Relaxed structures: amorphous La61Zr39 oxide

A learned potential made each cell by melting and quenching, and DFT then relaxed it at 0 K.

A cell of the glass, with its volume free (La22O61Zr14), relaxed in r2SCAN+rVV10:
97
Lattice="11.3159 0 0 0 11.3159 0 0 0 11.3159" pbc="T T T"
O 0.582 8.032 0.015
O 8.959 9.535 0.158
La 5.519 5.012 0.368
Zr 9.596 4.939 0.477
O 3.414 10.791 0.635
Zr 10.629 1.247 0.73
O 6.151 9.274 0.729
O 0.295 10.846 0.66
Zr 2.421 7.615 0.893
La 4.353 1.63 0.964
La 1.538 3.951 0.952
La 7.553 11.254 1.159
O 8.976 6.619 1.415
O 3.771 3.917 1.491
O 4.239 6.969 1.676
O 6.531 2.198 1.756
La 10.532 8.672 1.911
O 0.832 1.918 1.957
O 1.652 6.085 2.086
O 9.463 1.088 2.334
O 10.605 4.518 2.331
O 1.641 8.784 2.343
O 6.462 5.056 2.675
La 1.919 10.967 2.793
La 5.584 8.485 2.956
O 6.459 10.672 3.172
O 3.924 1.191 3.362
La 3.833 5.386 3.413
Zr 6.656 3.105 3.528
O 1.829 3.947 3.621
O 7.862 8.394 3.555
Zr 0.555 5.645 3.777
La 10.752 2.529 3.865
La 8.275 6.185 3.874
O 10.443 7.038 3.987
O 10.56 9.878 3.981
O 3.883 9.776 4.087
O 8.378 3.66 4.409
Zr 5.113 0.058 4.538
La 8.463 10.534 4.62
O 1.189 1.065 4.677
O 5.111 3.736 4.698
O 6.784 1.391 4.833
O 4.78 7.01 4.764
La 2.956 2.515 5.213
O 1.676 6.716 5.196
O 0.026 4.503 5.475
O 9.994 1.024 5.76
La 3.347 8.43 5.977
La 10.921 8.364 5.991
O 6.072 10.006 6.141
O 4.145 0.583 6.242
O 7.544 6.677 6.344
O 1.308 9.927 6.345
Zr 0.496 0.446 6.494
O 3.108 4.45 6.541
La 8.154 2.327 6.577
La 5.476 5.244 6.658
O 8.847 9.398 6.677
Zr 1.309 5.319 6.886
O 1.495 2.027 7.285
Zr 7.012 8.424 7.28
O 4.994 7.531 7.546
O 10.964 6.509 7.557
O 7.228 4.146 7.688
Zr 5.505 0.076 7.782
O 5.501 2.077 8.004
O 2.184 7.047 7.965
O 7.613 0.556 8.078
La 8.941 5.532 8.246
O 9.665 3.15 8.347
O 11.163 0.496 8.598
O 1.125 4.316 8.668
La 3.484 2.898 8.794
O 4.463 5.034 8.843
O 8.228 7.812 8.822
O 0.037 8.983 8.892
O 6.203 9.645 8.935
Zr 0.134 2.589 9.039
O 3.886 11.125 9.045
La 9.262 10.379 9.128
Zr 3.901 6.87 9.246
Zr 0.585 7.153 9.481
La 7.186 2.393 9.775
La 1.658 10.621 10.034
O 1.758 1.942 10.337
O 10.346 5.971 10.274
O 3.228 8.652 10.354
O 5.513 7.034 10.451
O 5.068 3.043 10.572
O 2.344 6.158 10.614
Zr 4.903 9.953 10.594
O 9.003 0.965 10.75
O 5.953 0.43 10.851
O 7.862 4.616 10.853
La 7.661 7.722 11.043
O 10.736 3.194 11.088

A cell of the glass, with its volume free (La22O61Zr14), relaxed in r2SCAN+rVV10:
97
Lattice="11.3774 0 0 0 11.3774 0 0 0 11.3774" pbc="T T T"
La 0.3 5.607 0.251
La 2.899 1.642 0.383
La 4.842 9.73 0.359
O 1.368 3.535 0.461
La 7.589 6.247 0.59
O 7.195 10.712 0.959
O 9.962 10.419 1.156
O 9.776 2.247 1.327
O 2.7 9.237 1.317
La 6.37 1.439 1.395
O 7.447 3.933 1.493
O 5.437 5.881 1.632
O 2.62 6.098 1.688
O 0.297 7.593 1.657
O 4.446 0.249 1.823
Zr 11.036 0.798 1.76
O 4.265 3.133 2.009
O 6.16 8.386 2.015
O 8.913 7.474 2.118
O 1.471 1.413 2.677
O 10.833 4.913 2.658
Zr 2.06 7.908 2.67
La 2.248 4.047 2.813
La 8.142 9.607 2.801
Zr 5.762 4.197 2.864
Zr 10.435 6.769 3.156
La 9.077 3.31 3.385
Zr 5.562 7.169 3.425
O 1.14 9.754 3.426
O 6.692 2.518 3.545
O 10.042 1.052 3.647
La 3.053 11.023 3.57
O 4.299 5.283 3.898
O 3.862 8.266 3.898
O 6.997 5.555 3.966
O 0.782 7.215 4.231
O 7.337 11.193 4.506
O 7.069 8.154 4.56
O 9.522 6.41 4.944
O 9.347 9.752 5.098
O 3.553 1.267 5.163
O 2.197 4.155 5.236
Zr 9.245 0.48 5.387
La 5.866 1.573 5.613
La 0.28 9.342 5.612
O 8.462 2.35 5.684
La 1.401 1.96 5.825
O 10.848 3.464 5.827
Zr 7.654 6.377 5.766
Zr 3.963 5.088 6.008
O 2.557 9.926 5.976
La 0.413 5.673 6.079
O 5.408 6.76 6.093
Zr 3.937 8.454 6.068
Zr 7.347 9.629 6.06
O 5.411 9.969 6.222
O 5.533 3.844 6.265
O 11 0.288 6.429
O 2.694 6.837 6.385
O 7.982 11.307 7.145
O 8.58 5.271 7.248
O 11.354 7.78 7.234
O 7.791 7.951 7.204
Zr 9.362 3.4 7.274
O 3.417 4.529 7.877
O 5.337 1.269 7.962
O 1.804 1.528 8.066
O 4.019 8.642 8.102
La 3.425 11.078 8.204
O 0.3 5.306 8.336
O 7.79 2.678 8.367
La 1.973 7.496 8.725
O 10.493 2.693 8.827
La 5.462 3.611 8.826
La 11.121 0.272 8.891
Zr 7.043 0.708 8.908
La 9.771 7.149 8.87
La 5.993 7.726 8.967
O 1.497 9.944 9.119
La 1.686 3.712 9.23
O 6.64 10.194 9.617
O 10.085 9.598 9.682
O 8.845 0.539 10.01
O 5.937 5.6 10.094
O 2.321 5.819 10.315
O 0.181 7.462 10.266
O 3.851 0.033 10.428
O 7.926 8.022 10.445
O 6.571 1.983 10.54
O 3.901 3.66 10.572
La 8.874 2.991 10.665
O 9.414 5.304 10.714
O 4.377 7.611 10.717
Zr 8.487 10.032 10.782
Zr 4.055 5.679 11.318
O 0.66 0.557 11.36
La 0.605 9.433 11.367

A cell of the glass, with its volume free (La22O61Zr14), relaxed in r2SCAN+rVV10:
97
Lattice="11.329 0 0 0 11.329 0 0 0 11.329" pbc="T T T"
O 5.288 2.146 0.148
O 9.872 6.945 0.086
O 7.125 5.824 0.443
O 4.227 6.265 0.523
O 1.397 9.102 0.646
Zr 5.926 7.442 0.715
O 10.665 1.756 0.804
Zr 8.848 2.133 1.343
La 0.643 4.076 1.298
O 7.754 0.442 1.38
La 5.734 4.109 1.422
Zr 5.603 0.477 1.512
O 10.067 10.173 1.527
O 2.023 2.353 1.609
La 0.826 0.025 1.655
O 9.421 4.235 1.704
O 7.41 8.55 1.786
O 3.629 0.288 1.872
O 4.653 8.73 1.86
La 10.954 7.951 2.05
O 1.064 6.097 2.221
La 3.052 7.009 2.6
O 5.766 2.115 2.804
O 4.026 4.454 2.979
O 5.704 6.582 2.966
O 6.056 10.657 3.349
O 8.958 1.986 3.388
Zr 6.075 8.552 3.392
La 8.582 10.705 3.385
O 1.645 8.767 3.517
La 3.252 2.39 3.696
Zr 9.21 4.448 3.736
O 7.057 4.418 3.817
La 3.3 10.332 3.805
O 11.197 3.88 3.854
O 9.767 6.346 3.909
O 1.149 0.391 4.06
O 10.087 9.058 4.066
Zr 5.163 5.348 4.588
O 4.592 8.599 4.779
La 6.847 2.303 4.942
O 3.217 6.119 4.873
O 7.415 8.739 4.962
La 11.001 1.896 5.235
O 4.343 0.803 5.307
Zr 9.069 7.683 5.282
La 1.124 5.233 5.484
O 9.014 3.515 5.582
O 4.848 3.579 5.577
O 7.956 0.238 5.651
O 1.82 2.786 5.677
La 0.581 9.582 5.658
La 5.822 10.444 6.086
O 2.791 10.025 6.377
O 5.417 6.062 6.476
O 1.008 7.341 6.475
O 8.609 6.26 6.645
O 9.933 8.782 6.689
La 3.423 7.674 6.755
O 11.215 0.306 6.923
La 2.718 1.027 7.159
Zr 8.902 4.193 7.514
O 11.034 4.724 7.481
Zr 4.78 4.221 7.608
O 6.842 3.776 7.715
O 5.418 8.75 7.675
La 9.043 10.733 7.682
O 2.824 5.097 7.856
O 9.137 2.341 8.199
La 6.899 6.97 8.317
O 6.286 11.189 8.251
O 4.421 2.445 8.498
La 10.591 7.367 8.573
O 1.48 2.421 8.827
Zr 1.079 4.422 9.001
O 8.568 8.723 8.97
O 0.249 9.419 9.013
O 8.706 5.51 9.164
O 5.065 5.592 9.19
O 3.403 10.983 9.322
Zr 5.106 9.877 9.408
La 6.812 1.851 9.468
O 1.273 6.426 9.597
O 3.416 8.275 9.608
La 10.784 1.546 9.72
O 8.812 0.269 9.888
Zr 3.305 6.171 10.03
Zr 1.815 9.656 10.13
O 6.22 8.292 10.316
O 10.86 4.069 10.388
O 1.273 0.259 10.72
La 3.087 1.904 10.695
O 2.491 4.31 10.663
O 5.928 10.857 11.003
Zr 8.983 5.21 11.129
La 8.384 9.715 11.132
O 7.918 3.17 11.192

A cell of the glass, with its volume free (La22O61Zr14), relaxed in r2SCAN+rVV10:
97
Lattice="11.3157 0 0 0 11.3157 0 0 0 11.3157" pbc="T T T"
O 10.17 2.39 0.69
O 6.601 8.487 0.748
O 4.341 0.011 0.794
O 3.155 5.971 0.8
Zr 5.014 7.167 0.928
Zr 9.985 7.373 0.932
O 1.263 0.971 1.127
La 10.359 10.964 1.112
O 8.537 5.816 1.163
O 1.521 3.661 1.288
O 0.356 6.253 1.336
La 3.465 2.247 1.634
O 0.271 8.998 1.703
La 7.881 2.793 1.985
O 3.984 8.398 2.151
Zr 0.106 2.588 2.305
La 2.531 10.213 2.282
O 5.797 5.899 2.384
Zr 2 5.443 2.455
O 9.056 7.981 2.595
O 8.54 0.663 2.709
O 5.651 2.32 2.858
La 7.32 9.773 2.855
O 9.76 3.536 2.971
Zr 7.802 6.292 3.037
O 3.485 4.149 3.148
O 3.246 0.904 3.54
O 11.175 1.015 3.537
O 0.72 4.243 3.804
O 7.424 4.446 3.948
O 2.347 6.694 3.908
Zr 5.323 4.32 3.996
O 5.442 10.361 4.028
O 6.879 7.743 4.112
La 10.958 8.375 4.449
Zr 5.147 0.988 4.515
O 9.142 9.999 4.453
O 9.375 6.259 4.598
La 4.513 7.955 4.584
O 1.739 9.767 4.631
Zr 9.269 0.655 4.707
Zr 10.218 4.44 4.765
La 1.644 0.764 5.269
O 4.846 5.723 5.258
O 7.232 0.856 5.415
O 5.27 2.919 5.543
O 9.467 2.742 5.616
La 2.34 5.393 5.929
O 10.715 0.307 6.122
O 4.056 0.496 6.193
O 0.836 7.275 6.162
O 1.942 2.821 6.376
La 7.832 7.347 6.417
O 11.192 4.718 6.559
O 5.917 8.506 6.616
O 3.371 7.394 6.713
La 7.369 2.977 6.821
O 9.829 8.366 6.775
La 2.098 9.21 7.094
La 6.025 10.698 7.416
La 11.126 2.57 7.552
O 7.777 5.259 7.606
La 3.697 2.374 7.803
La 10.898 6.664 7.974
O 1.234 0.299 8.087
La 10.234 10.401 8.083
O 9.007 1.421 8.217
O 5.992 1.767 8.307
O 3.918 4.779 8.284
La 4.903 7.233 8.379
O 3.997 9.536 8.371
O 8.054 9.955 8.418
O 0.651 8.565 8.83
O 7.214 7.582 9.318
O 9.841 3.693 9.376
O 3.538 0.714 9.593
O 1.41 2.746 9.553
O 1.709 5.79 9.707
O 5.953 10.467 9.884
La 7.862 5.376 10.016
Zr 1.504 0.779 10.061
O 10.75 0.426 10.178
Zr 9.13 1.833 10.166
Zr 3.594 4.881 10.268
O 10.115 6.472 10.339
Zr 7.594 9.308 10.294
Zr 3.992 10.137 10.38
La 5.862 1.405 10.597
O 5.381 5.818 10.554
O 3.914 8.075 10.59
La 0.135 4.439 10.815
O 4.174 3.109 10.861
O 7.556 3.067 10.892
La 1.544 7.838 10.913
O 2.013 10.156 10.937
O 8.098 0.302 11.133
O 9.431 9.085 11.2
